Relaxed structures from a DFT study of Ge on N's site in AlN (P63mc)

They can include metastable forms and reference structures, such as a clean host or a free molecule. Learned potentials proposed many of the starting structures, and made any amorphous part.

A periodic cell (Al150GeN149, charge -1), relaxed in HSE06:
300
Lattice="15.5237 0 0 -7.7618 13.4439 0 0 0 14.9044" pbc="T T T"
Al 0 1.793 0.006
Al 9.314 1.793 0.006
Al 12.418 1.792 0.006
Al -1.552 4.481 0.006
Al 10.865 4.481 0.006
Al -3.105 7.17 0.001
Al -4.658 9.858 0.003
Al -1.552 9.858 0.003
Al -6.21 12.547 0.001
Al -3.105 12.548 0.003
Al -0.001 12.547 0.001
Al 3.105 12.547 0.006
Al 6.208 12.547 0.006
N 4.657 4.411 1.762
N 3.044 7.205 1.762
N 6.27 7.205 1.762
N -0.001 1.794 1.902
N 3.102 1.784 1.889
N 6.211 1.784 1.889
N 9.314 1.794 1.903
N 12.418 1.792 1.901
N -1.551 4.48 1.903
N 1.563 4.487 1.897
N 7.751 4.487 1.897
N 10.864 4.48 1.903
N -3.105 7.172 1.894
N -0.009 7.172 1.889
N 9.322 7.172 1.889
N 4.657 9.846 1.897
N -4.655 9.86 1.898
N -1.555 9.86 1.898
N 1.546 9.865 1.889
N 7.767 9.865 1.889
N -6.208 12.546 1.894
N -3.105 12.544 1.898
N -0.002 12.546 1.894
N 3.106 12.547 1.903
N 6.207 12.547 1.903
Al 4.657 6.274 2.139
Al 1.553 0.894 2.482
Al 4.657 0.896 2.481
Al 7.76 0.894 2.482
Al 10.866 0.896 2.489
Al 13.971 0.896 2.488
Al 0.011 3.592 2.492
Al 3.124 3.589 2.485
Al 6.189 3.589 2.486
Al 9.302 3.592 2.492
Al 12.418 3.585 2.489
Al -1.554 6.275 2.482
Al 1.565 6.289 2.485
Al 7.748 6.289 2.485
Al 10.867 6.275 2.482
Al 3.098 8.944 2.485
Al 6.215 8.944 2.485
Al -3.105 8.962 2.483
Al 0 8.962 2.481
Al 9.313 8.962 2.481
Al 4.657 11.638 2.492
Al -4.658 11.651 2.483
Al -1.552 11.651 2.483
Al 1.55 11.651 2.482
Al 7.763 11.651 2.482
N 1.531 0.868 4.378
N 4.657 0.87 4.387
N 7.782 0.868 4.378
N 10.869 0.898 4.385
N 13.968 0.898 4.385
N 3.059 3.468 4.384
N 6.255 3.468 4.384
N 0.003 3.587 4.389
N 9.31 3.587 4.389
N 12.418 3.581 4.385
N -1.588 6.27 4.378
N 1.427 6.293 4.384
Ge 4.657 6.274 4.377
N 7.886 6.293 4.384
N 10.901 6.27 4.378
N -3.105 8.964 4.384
N -0.023 8.976 4.387
N 9.336 8.976 4.387
N 3.026 9.061 4.384
N 6.288 9.061 4.384
N 4.657 11.647 4.389
N -4.656 11.65 4.384
N -1.554 11.65 4.384
N 1.538 11.683 4.378
N 7.775 11.683 4.378
Al 3.076 1.724 4.976
Al 6.237 1.724 4.976
Al 0 1.794 4.965
Al 9.313 1.794 4.965
Al 12.418 1.792 4.969
Al -1.552 4.481 4.965
Al 1.578 4.496 4.968
Al 7.735 4.496 4.968
Al 10.865 4.481 4.965
Al -3.105 7.173 4.973
Al -0.074 7.18 4.976
Al 9.387 7.18 4.976
Al 4.657 9.829 4.968
Al -4.646 9.865 4.973
Al -1.564 9.865 4.973
Al 1.506 9.917 4.976
Al 7.807 9.917 4.976
Al -6.207 12.546 4.973
Al -3.105 12.534 4.973
Al -0.003 12.546 4.973
Al 3.105 12.547 4.965
Al 6.208 12.547 4.965
Al 4.657 4.188 5.084
Al 2.851 7.316 5.084
Al 6.463 7.317 5.084
N -0.001 1.789 6.867
N 3.095 1.764 6.878
N 6.219 1.764 6.878
N 9.315 1.789 6.867
N 12.418 1.792 6.868
N -1.556 4.482 6.867
N 1.553 4.482 6.878
N 7.76 4.482 6.878
N 10.87 4.482 6.867
N -3.105 7.174 6.871
N -0.03 7.176 6.878
N 9.344 7.176 6.878
N -4.651 9.863 6.872
N -1.559 9.863 6.872
N 1.532 9.882 6.878
N 4.657 9.857 6.878
N 7.781 9.881 6.878
N -6.206 12.545 6.872
N -3.105 12.54 6.872
N -0.004 12.545 6.871
N 3.102 12.55 6.867
N 6.211 12.55 6.867
N 4.657 4.373 6.971
N 3.01 7.224 6.971
N 6.303 7.224 6.971
Al 4.657 6.274 7.28
Al -0.003 3.583 7.445
Al 9.316 3.583 7.445
Al 4.657 11.654 7.446
Al 1.544 0.887 7.461
Al 4.657 0.888 7.459
Al 7.77 0.887 7.461
Al 10.867 0.897 7.452
Al 13.97 0.897 7.452
Al 3.081 3.553 7.492
Al 6.233 3.553 7.492
Al 12.418 3.584 7.452
Al -1.565 6.271 7.461
Al 1.512 6.269 7.492
Al 7.801 6.269 7.492
Al 10.878 6.271 7.461
Al -3.105 8.963 7.459
Al -0.008 8.967 7.459
Al 3.088 8.999 7.492
Al 6.225 8.999 7.492
Al 9.321 8.967 7.459
Al -4.657 11.651 7.459
Al -1.554 11.651 7.459
Al 1.548 11.663 7.461
Al 7.765 11.663 7.461
N -0.012 3.579 9.346
N 9.325 3.579 9.346
N 4.657 6.274 9.283
N 4.657 11.664 9.346
N 1.545 0.891 9.357
N 4.657 0.89 9.355
N 7.768 0.891 9.357
N 10.868 0.897 9.351
N 13.969 0.897 9.351
N 3.084 3.569 9.379
N 6.23 3.569 9.378
N 12.418 3.583 9.351
N -1.561 6.271 9.357
N 1.528 6.264 9.379
N 7.786 6.264 9.379
N 10.874 6.271 9.357
N -3.105 8.962 9.357
N -0.006 8.966 9.355
N 3.101 8.988 9.379
N 6.213 8.988 9.379
N 9.319 8.965 9.355
N -4.658 11.651 9.357
N -1.553 11.651 9.357
N 1.551 11.66 9.357
N 7.763 11.66 9.357
Al -0.004 1.791 9.939
Al 3.101 1.78 9.943
Al 6.212 1.78 9.943
Al 9.318 1.792 9.939
Al 12.418 1.792 9.938
Al -1.556 4.478 9.939
Al 1.536 4.472 9.941
Al 4.657 4.491 9.889
Al 7.777 4.472 9.941
Al 10.869 4.478 9.939
Al -3.105 7.17 9.945
Al -0.013 7.173 9.943
Al 3.113 7.165 9.889
Al 6.201 7.165 9.889
Al 9.326 7.173 9.943
Al -4.655 9.86 9.942
Al -1.555 9.86 9.942
Al 1.543 9.868 9.943
Al 4.657 9.877 9.941
Al 7.771 9.868 9.943
Al -6.21 12.548 9.945
Al -3.105 12.545 9.942
Al 0 12.548 9.944
Al 3.105 12.551 9.939
Al 6.208 12.551 9.939
N -0.003 1.791 11.837
N 3.103 1.778 11.832
N 6.21 1.778 11.832
N 9.316 1.791 11.837
N 12.418 1.792 11.837
N -1.555 4.48 11.837
N 1.538 4.473 11.825
N 4.657 4.479 11.807
N 7.775 4.473 11.825
N 10.868 4.48 11.837
N -3.105 7.171 11.839
N -0.014 7.176 11.832
N 3.103 7.171 11.807
N 6.211 7.171 11.807
N 9.327 7.176 11.832
N -4.654 9.861 11.837
N -1.556 9.861 11.837
N 1.54 9.867 11.832
N 4.657 9.875 11.825
N 7.774 9.867 11.832
N -6.209 12.547 11.839
N -3.105 12.544 11.837
N -0.001 12.547 11.839
N 3.105 12.55 11.837
N 6.209 12.55 11.837
Al 1.55 0.895 12.425
Al 4.657 0.892 12.422
Al 7.763 0.895 12.425
Al 10.867 0.896 12.426
Al 13.97 0.896 12.426
Al -0.004 3.583 12.427
Al 3.097 3.579 12.384
Al 6.216 3.579 12.384
Al 9.317 3.583 12.427
Al 12.418 3.584 12.426
Al -1.555 6.273 12.425
Al 1.544 6.27 12.384
Al 4.657 6.274 12.384
Al 7.77 6.27 12.384
Al 10.868 6.273 12.425
Al -3.105 8.963 12.425
Al -0.004 8.964 12.422
Al 3.103 8.972 12.384
Al 6.21 8.972 12.384
Al 9.317 8.964 12.422
Al -4.657 11.651 12.425
Al -1.553 11.651 12.425
Al 1.552 11.654 12.425
Al 4.657 11.655 12.428
Al 7.761 11.654 12.425
N 1.548 0.894 14.319
N 4.657 0.894 14.315
N 7.765 0.894 14.319
N 10.867 0.897 14.323
N 13.97 0.897 14.323
N -0.003 3.583 14.323
N 3.085 3.571 14.271
N 6.228 3.571 14.271
N 9.317 3.583 14.323
N 12.418 3.584 14.323
N -1.557 6.271 14.319
N 1.53 6.264 14.271
N 4.657 6.274 14.293
N 7.783 6.264 14.271
N 10.87 6.271 14.319
N -3.105 8.963 14.32
N -0.002 8.963 14.316
N 3.102 8.986 14.271
N 6.211 8.986 14.271
N 9.315 8.963 14.316
N -4.657 11.651 14.32
N -1.553 11.651 14.32
N 1.552 11.656 14.319
N 4.657 11.655 14.323
N 7.761 11.656 14.319
Al 4.657 4.44 14.813
Al 3.069 7.19 14.813
Al 6.244 7.19 14.813
Al 3.102 1.793 14.9
Al 6.211 1.793 14.9
Al 1.557 4.484 14.895
Al 7.756 4.484 14.895
Al -0.001 7.168 14.9
Al 9.314 7.168 14.9
Al 1.554 9.86 14.9
Al 4.657 9.853 14.895
Al 7.76 9.86 14.9

A periodic cell (Al150GeN149, charge +1, net moment 2 μB), relaxed in DD-r2SCAN (23.6% exact exchange):
300
Lattice="15.468 0 0 -7.734 13.3956 0 0 0 14.8518" pbc="T T T"
Al -0.003 1.784 0
Al 9.283 1.784 0
Al 12.374 1.788 0
Al -1.55 4.463 0.001
Al 10.83 4.463 0.001
Al -3.094 7.145 -0.001
Al -4.639 9.823 0
Al -1.55 9.823 0
Al 3.092 12.509 0.001
Al 6.187 12.509 0.001
N 4.64 4.371 1.766
Al 4.64 6.223 1.787
N 3.046 7.175 1.802
N 6.233 7.175 1.802
N 0.001 1.789 1.892
N 3.089 1.766 1.88
N 6.19 1.766 1.88
N 9.279 1.789 1.892
N 12.374 1.789 1.89
N -1.545 4.465 1.892
N 1.558 4.47 1.892
N 7.722 4.47 1.892
N 10.825 4.465 1.892
N -3.094 7.145 1.889
N -0.003 7.145 1.891
N 9.283 7.145 1.891
N -4.64 9.821 1.891
N -1.549 9.821 1.891
N 1.541 9.831 1.884
N 4.64 9.822 1.891
N 7.738 9.83 1.885
N -6.186 12.498 1.884
N -3.094 12.494 1.888
N -0.003 12.498 1.884
N 3.093 12.506 1.892
N 6.186 12.506 1.892
Al 1.541 0.884 2.469
Al 4.64 0.881 2.469
Al 7.738 0.884 2.469
Al 10.828 0.898 2.475
Al 13.919 0.898 2.475
Al 3.093 3.548 2.462
Al 6.186 3.548 2.462
Al 0.002 3.574 2.477
Al 9.277 3.574 2.477
Al 12.374 3.573 2.475
Al -1.551 6.25 2.471
Al 1.545 6.256 2.469
Al 7.734 6.256 2.469
Al 10.831 6.25 2.471
Al -3.094 8.929 2.473
Al -0.003 8.934 2.472
Al 3.087 8.943 2.469
Al 6.193 8.943 2.469
Al 9.282 8.934 2.472
Al -4.642 11.606 2.472
Al -1.547 11.606 2.472
Al 1.544 11.618 2.47
Al 4.64 11.617 2.477
Al 7.735 11.618 2.47
Ge 4.639 6.217 4.207
N 1.525 0.868 4.36
N 4.64 0.871 4.369
N 7.755 0.868 4.36
N 10.829 0.905 4.365
N 13.918 0.905 4.365
N 3.045 3.464 4.36
N 6.235 3.463 4.36
N 0.005 3.581 4.369
N 9.275 3.581 4.369
N 12.374 3.576 4.365
N -1.561 6.249 4.362
N 10.841 6.249 4.362
N 1.511 6.273 4.372
N 7.768 6.273 4.372
N -3.094 8.928 4.366
N -0.007 8.938 4.371
N 9.286 8.938 4.371
N 3.038 9.043 4.364
N 6.241 9.042 4.364
N -4.642 11.605 4.366
N -1.546 11.605 4.366
N 1.537 11.645 4.36
N 4.64 11.629 4.369
N 7.743 11.645 4.36
Al -0.003 1.789 4.947
Al 9.282 1.789 4.947
Al 12.374 1.793 4.95
Al -1.549 4.464 4.949
Al 10.828 4.464 4.949
Al 3.092 12.519 4.949
Al 6.188 12.519 4.949
Al 3.061 1.709 4.956
Al 6.219 1.708 4.956
Al 4.64 4.109 5.035
Al 1.558 4.462 4.958
Al 7.721 4.462 4.958
Al -3.094 7.145 4.952
Al -0.05 7.152 4.955
Al 9.33 7.152 4.955
Al -4.632 9.825 4.953
Al -1.557 9.825 4.953
Al 1.501 9.897 4.958
Al 4.64 9.851 4.959
Al 7.779 9.897 4.958
Al -6.185 12.502 4.954
Al -3.094 12.484 4.952
Al -0.004 12.502 4.954
Al 2.84 7.369 5.081
Al 6.44 7.368 5.081
N 0.002 1.788 6.84
N 3.09 1.772 6.848
N 6.189 1.772 6.848
N 9.278 1.788 6.84
N 12.374 1.79 6.841
N -1.547 4.468 6.84
N 10.827 4.468 6.84
N -3.094 7.146 6.842
N -0.005 7.146 6.846
N 9.285 7.146 6.846
N -4.639 9.823 6.843
N -1.55 9.823 6.843
N -6.185 12.501 6.844
N -3.094 12.495 6.842
N -0.004 12.501 6.844
N 3.09 12.508 6.841
N 6.189 12.508 6.841
N 4.64 4.417 6.886
N 1.553 4.469 6.852
N 7.726 4.469 6.852
N 3.059 7.177 6.908
N 6.221 7.177 6.908
N 1.54 9.835 6.851
N 4.64 9.829 6.856
N 7.739 9.835 6.851
Al 1.539 0.887 7.433
Al 4.64 0.88 7.432
Al 7.74 0.887 7.433
Al 10.828 0.899 7.426
Al 13.92 0.899 7.426
Al -0.005 3.571 7.424
Al 9.284 3.571 7.424
Al 12.374 3.574 7.426
Al 4.64 6.248 7.406
Al 10.833 6.25 7.431
Al -1.554 6.25 7.431
Al -3.094 8.93 7.43
Al -0.006 8.935 7.433
Al 9.286 8.935 7.433
Al -4.64 11.607 7.43
Al -1.548 11.607 7.43
Al 1.544 11.623 7.435
Al 4.64 11.626 7.427
Al 7.735 11.622 7.435
Al 3.075 3.55 7.462
Al 6.205 3.55 7.462
Al 1.522 6.244 7.465
Al 7.757 6.244 7.465
Al 3.089 8.97 7.478
Al 6.19 8.97 7.477
N 1.542 0.891 9.319
N 4.64 0.887 9.318
N 7.737 0.891 9.319
N 10.828 0.896 9.316
N 13.92 0.896 9.316
N -0.004 3.571 9.313
N 3.089 3.567 9.342
N 6.191 3.567 9.342
N 9.284 3.571 9.313
N 12.374 3.574 9.316
N 4.64 6.25 9.312
N -1.549 6.251 9.318
N 1.542 6.251 9.344
N 7.738 6.251 9.344
N 10.828 6.251 9.318
N -3.094 8.93 9.318
N -0.002 8.932 9.32
N 9.281 8.932 9.32
N -4.642 11.608 9.319
N -1.547 11.608 9.319
N 1.547 11.614 9.321
N 4.64 11.618 9.317
N 7.732 11.614 9.321
N 3.093 8.94 9.352
N 6.187 8.94 9.352
Al -0.004 1.786 9.902
Al 3.092 1.772 9.904
Al 6.188 1.772 9.904
Al 9.283 1.786 9.902
Al 12.374 1.789 9.901
Al -1.55 4.465 9.902
Al 1.535 4.459 9.908
Al 4.64 4.466 9.91
Al 7.745 4.459 9.908
Al 10.829 4.465 9.902
Al -3.094 7.145 9.904
Al -0.011 7.149 9.908
Al 3.096 7.143 9.912
Al 6.183 7.143 9.912
Al 9.29 7.149 9.908
Al -4.638 9.824 9.905
Al -1.55 9.824 9.905
Al 1.535 9.833 9.911
Al 4.64 9.843 9.917
Al 7.744 9.833 9.911
Al -6.187 12.502 9.905
Al -3.094 12.497 9.904
Al -0.002 12.502 9.905
Al 3.093 12.509 9.904
Al 6.187 12.509 9.904
N -0.002 1.786 11.792
N 3.092 1.773 11.787
N 6.187 1.773 11.787
N 9.281 1.786 11.792
N 12.374 1.788 11.792
N -1.549 4.466 11.792
N 1.536 4.46 11.788
N 4.64 4.469 11.819
N 7.744 4.46 11.788
N 10.828 4.466 11.792
N -3.094 7.145 11.793
N -0.009 7.149 11.792
N 3.099 7.141 11.821
N 6.18 7.141 11.821
N 9.288 7.149 11.792
N -4.639 9.823 11.793
N -1.549 9.823 11.793
N 1.537 9.829 11.794
N 4.64 9.837 11.795
N 7.742 9.829 11.794
N -6.187 12.501 11.792
N -3.094 12.497 11.792
N -0.002 12.501 11.792
N 3.093 12.506 11.793
N 6.187 12.506 11.793
Al 1.542 0.888 12.375
Al 4.64 0.884 12.373
Al 7.738 0.888 12.375
Al 10.828 0.896 12.378
Al 13.919 0.896 12.378
Al -0.009 3.568 12.379
Al 3.074 3.555 12.35
Al 6.205 3.555 12.35
Al 9.288 3.568 12.379
Al 12.374 3.572 12.377
Al -1.552 6.25 12.378
Al 1.527 6.243 12.357
Al 4.64 6.249 12.403
Al 7.752 6.243 12.357
Al 10.832 6.25 12.378
Al -3.094 8.93 12.378
Al -0.006 8.933 12.379
Al 9.286 8.933 12.379
Al 3.09 8.951 12.358
Al 6.19 8.951 12.358
Al -4.641 11.608 12.376
Al -1.548 11.608 12.376
Al 1.545 11.615 12.377
Al 4.64 11.622 12.382
Al 7.734 11.615 12.377
N 3.063 3.545 14.229
N 6.216 3.545 14.229
N 1.518 6.24 14.241
N 7.761 6.24 14.241
N 3.088 8.96 14.241
N 6.191 8.96 14.242
N 1.538 0.886 14.263
N 4.64 0.888 14.262
N 7.741 0.886 14.263
N 10.828 0.895 14.268
N 13.919 0.895 14.268
N -0.005 3.57 14.269
N 9.285 3.57 14.269
N 12.374 3.572 14.268
N -1.553 6.249 14.267
N 10.832 6.249 14.267
N -3.094 8.929 14.268
N -0.001 8.93 14.268
N 9.281 8.93 14.268
N -4.641 11.607 14.266
N -1.547 11.607 14.266
N 1.547 11.616 14.265
N 4.64 11.617 14.271
N 7.733 11.616 14.265
N 4.64 6.245 14.382
Al 4.64 4.353 14.749
Al 3.084 1.764 14.844
Al 6.195 1.764 14.844
Al 1.539 4.458 14.844
Al 7.74 4.458 14.844
Al 3.012 7.192 14.767
Al 6.268 7.192 14.767
Al 1.536 9.839 14.848
Al 4.64 9.836 14.846
Al 7.743 9.839 14.848
Al -6.187 12.5 14.848
Al -3.094 12.496 14.85
Al -0.002 12.5 14.848
Al -0.017 7.144 14.85
Al 9.296 7.144 14.85

A periodic cell (Al150GeN149, net moment 1 μB), relaxed in DD-r2SCAN (23.6% exact exchange):
300
Lattice="15.468 0 0 -7.734 13.3956 0 0 0 14.8518" pbc="T T T"
Al -0.002 1.785 0.003
Al 9.281 1.786 0.003
Al 12.373 1.787 0.002
Al -1.549 4.464 0.004
Al 10.827 4.465 0.003
Al -3.092 7.145 0
Al -0.003 7.141 -0.001
Al -4.638 9.823 0
Al -1.546 9.822 0.002
Al 1.548 9.827 -0.001
Al -3.093 12.5 0
Al 0 12.501 0
Al 3.094 12.505 0.004
Al 6.187 12.505 0.003
N 4.639 4.373 1.74
N 6.266 7.191 1.74
N 3.056 7.166 1.784
N -0.002 1.787 1.893
N 3.089 1.771 1.879
N 6.19 1.775 1.885
N 9.278 1.79 1.893
N 12.372 1.787 1.892
N -1.548 4.464 1.894
N 1.555 4.469 1.89
N 7.719 4.474 1.89
N 10.823 4.465 1.893
N -3.091 7.145 1.889
N 0.001 7.142 1.89
N 9.291 7.147 1.885
N -4.635 9.824 1.89
N -1.545 9.822 1.892
N 1.549 9.824 1.89
N 4.641 9.815 1.89
N 7.745 9.835 1.879
N -6.184 12.501 1.884
N -3.092 12.497 1.89
N 0 12.499 1.889
N 3.094 12.504 1.894
N 6.185 12.504 1.893
Al 4.679 6.229 2.01
Al 1.543 0.887 2.469
Al 4.638 0.888 2.469
Al 7.734 0.889 2.47
Al 10.825 0.896 2.476
Al 13.918 0.895 2.476
Al 0.004 3.575 2.478
Al 3.103 3.562 2.461
Al 6.167 3.568 2.463
Al 9.268 3.579 2.477
Al 12.371 3.572 2.476
Al -1.547 6.25 2.471
Al 1.562 6.258 2.472
Al 7.727 6.27 2.463
Al 10.831 6.252 2.47
Al -3.091 8.93 2.473
Al 0.003 8.929 2.473
Al 3.095 8.914 2.472
Al 6.201 8.927 2.461
Al 9.284 8.934 2.469
Al -4.64 11.609 2.472
Al -1.545 11.608 2.473
Al 1.547 11.61 2.471
Al 4.64 11.604 2.478
Al 7.737 11.615 2.469
Ge 4.66 6.238 4.267
N 1.519 0.864 4.36
N 4.636 0.873 4.369
N 7.744 0.877 4.362
N 10.823 0.9 4.367
N 13.912 0.899 4.366
N 3.022 3.449 4.359
N 6.191 3.504 4.37
N -0.007 3.574 4.371
N 9.264 3.582 4.37
N 12.366 3.572 4.367
N -1.57 6.247 4.363
N 10.845 6.25 4.362
N 1.479 6.265 4.377
N 7.793 6.281 4.37
N -3.091 8.93 4.367
N -0.01 8.936 4.372
N 9.296 8.943 4.369
N 3.047 8.984 4.376
N 6.257 9.053 4.359
N -4.639 11.608 4.366
N -1.546 11.607 4.367
N 1.539 11.632 4.362
N 4.635 11.615 4.371
N 7.745 11.647 4.36
Al -0.007 1.785 4.946
Al 9.276 1.792 4.947
Al 12.368 1.789 4.95
Al -1.555 4.463 4.949
Al 10.82 4.466 4.947
Al 3.091 12.511 4.949
Al 6.184 12.509 4.946
Al 3.055 1.707 4.956
Al 6.204 1.735 4.953
Al 1.549 4.462 4.955
Al 7.706 4.481 4.953
Al -3.096 7.146 4.952
Al -0.058 7.148 4.956
Al 9.332 7.155 4.953
Al -4.628 9.828 4.952
Al -1.553 9.827 4.953
Al 4.644 9.823 4.955
Al 1.514 9.872 4.956
Al 7.782 9.896 4.956
Al -6.185 12.501 4.953
Al -3.092 12.489 4.952
Al -0.003 12.503 4.952
Al 4.573 4.152 5.072
Al 2.843 7.291 5.128
Al 6.423 7.359 5.071
N -0.003 1.784 6.84
N 6.189 1.77 6.847
N 9.277 1.787 6.839
N 12.37 1.788 6.842
N -1.553 4.466 6.842
N 10.824 4.468 6.839
N -3.095 7.147 6.843
N 9.295 7.15 6.847
N -4.635 9.826 6.843
N -1.55 9.825 6.844
N -6.185 12.501 6.845
N -3.094 12.496 6.843
N -0.004 12.502 6.843
N 3.089 12.507 6.842
N 6.187 12.506 6.84
N 3.084 1.766 6.851
N 4.63 4.387 6.928
N 1.545 4.465 6.856
N 7.724 4.471 6.851
N -0.018 7.146 6.85
N 6.248 7.192 6.928
N 1.536 9.838 6.85
N 4.639 9.825 6.856
N 7.746 9.842 6.851
N 3.022 7.186 6.961
Al 4.639 6.251 7.345
Al 1.536 0.884 7.434
Al 4.638 0.884 7.431
Al 7.738 0.887 7.43
Al 10.824 0.897 7.426
Al 13.916 0.896 7.425
Al -0.01 3.568 7.424
Al 9.279 3.573 7.42
Al 12.369 3.572 7.426
Al -1.559 6.249 7.433
Al 10.834 6.251 7.43
Al -3.093 8.931 7.43
Al -0.006 8.934 7.434
Al 9.287 8.936 7.431
Al -4.64 11.609 7.43
Al -1.548 11.608 7.43
Al 1.542 11.621 7.433
Al 4.638 11.62 7.424
Al 7.736 11.623 7.434
Al 3.063 3.543 7.475
Al 6.202 3.548 7.463
Al 1.505 6.239 7.481
Al 7.762 6.25 7.462
Al 3.083 8.972 7.481
Al 6.197 8.971 7.474
N 1.539 0.89 9.321
N 4.639 0.888 9.318
N 7.737 0.89 9.318
N 10.826 0.895 9.316
N 13.917 0.895 9.316
N -0.011 3.568 9.314
N 3.076 3.56 9.349
N 6.198 3.561 9.341
N 9.286 3.569 9.31
N 12.371 3.572 9.316
N -1.553 6.25 9.321
N 7.748 6.247 9.341
N 4.641 6.251 9.285
N 10.832 6.25 9.318
N -3.093 8.93 9.32
N -0.003 8.932 9.322
N 9.284 8.934 9.318
N 6.189 8.951 9.349
N -4.641 11.61 9.32
N -1.547 11.609 9.32
N 1.545 11.615 9.321
N 4.639 11.621 9.314
N 7.733 11.617 9.321
N 1.527 6.243 9.354
N 3.09 8.951 9.354
Al -0.006 1.785 9.904
Al 3.09 1.771 9.908
Al 6.188 1.773 9.905
Al 9.281 1.786 9.902
Al 12.372 1.787 9.902
Al -1.552 4.463 9.904
Al 1.529 4.455 9.914
Al 4.639 4.469 9.883
Al 7.746 4.458 9.904
Al 10.827 4.464 9.902
Al -3.095 7.145 9.907
Al -0.014 7.149 9.914
Al 3.097 7.142 9.884
Al 6.183 7.143 9.883
Al 9.292 7.15 9.905
Al -4.638 9.825 9.905
Al -1.549 9.824 9.906
Al 1.536 9.833 9.914
Al 4.639 9.844 9.914
Al 7.745 9.834 9.908
Al -6.187 12.502 9.906
Al -3.094 12.499 9.905
Al -0.001 12.503 9.907
Al 3.092 12.508 9.904
Al 6.185 12.508 9.904
N -0.003 1.785 11.794
N 3.092 1.771 11.789
N 6.188 1.771 11.786
N 9.281 1.785 11.792
N 12.373 1.787 11.793
N -1.55 4.465 11.795
N 1.532 4.458 11.789
N 4.64 4.464 11.787
N 7.746 4.458 11.78
N 10.828 4.465 11.792
N -3.093 7.145 11.795
N -0.011 7.15 11.795
N 3.094 7.143 11.788
N 6.188 7.145 11.787
N 9.293 7.151 11.786
N -4.637 9.825 11.793
N -1.548 9.824 11.795
N 1.536 9.83 11.795
N 4.639 9.839 11.789
N 7.746 9.832 11.789
N -6.186 12.502 11.794
N -3.093 12.498 11.793
N -0.001 12.501 11.795
N 3.092 12.505 11.795
N 6.186 12.506 11.794
Al 3.08 3.561 12.344
Al 6.2 3.561 12.342
Al 7.75 6.245 12.342
Al 6.19 8.947 12.344
Al 1.543 0.89 12.378
Al 4.641 0.887 12.376
Al 7.736 0.89 12.379
Al 10.827 0.894 12.38
Al 13.919 0.894 12.38
Al -0.007 3.569 12.383
Al 9.285 3.57 12.38
Al 12.372 3.572 12.38
Al -1.55 6.25 12.382
Al 1.536 6.246 12.352
Al 4.641 6.25 12.364
Al 10.831 6.251 12.379
Al -3.093 8.931 12.379
Al -0.004 8.932 12.383
Al 3.092 8.942 12.352
Al 9.286 8.933 12.376
Al -4.64 11.609 12.378
Al -1.547 11.608 12.379
Al 1.546 11.613 12.382
Al 4.639 11.617 12.383
Al 7.734 11.614 12.378
N 3.068 3.552 14.221
N 6.213 3.552 14.219
N 1.528 6.242 14.234
N 7.764 6.239 14.219
N 3.092 8.951 14.234
N 6.192 8.962 14.221
N 1.54 0.889 14.265
N 4.641 0.89 14.264
N 7.739 0.888 14.267
N 10.827 0.894 14.27
N 13.919 0.894 14.27
N -0.005 3.57 14.272
N 9.284 3.57 14.27
N 12.373 3.572 14.27
N -1.549 6.249 14.27
N 4.646 6.248 14.28
N 10.834 6.249 14.267
N -3.092 8.93 14.269
N 0.001 8.93 14.271
N 9.284 8.931 14.264
N -4.639 11.609 14.267
N -1.546 11.608 14.269
N 1.547 11.612 14.27
N 4.64 11.615 14.272
N 7.734 11.617 14.265
Al 4.641 4.399 14.745
Al 6.244 7.177 14.745
Al 3.089 1.778 14.843
Al 6.191 1.78 14.846
Al 1.547 4.463 14.842
Al 7.733 4.466 14.839
Al 9.288 7.143 14.846
Al 3.054 7.167 14.771
Al 4.642 9.824 14.842
Al 7.738 9.831 14.843
Al -6.186 12.502 14.85
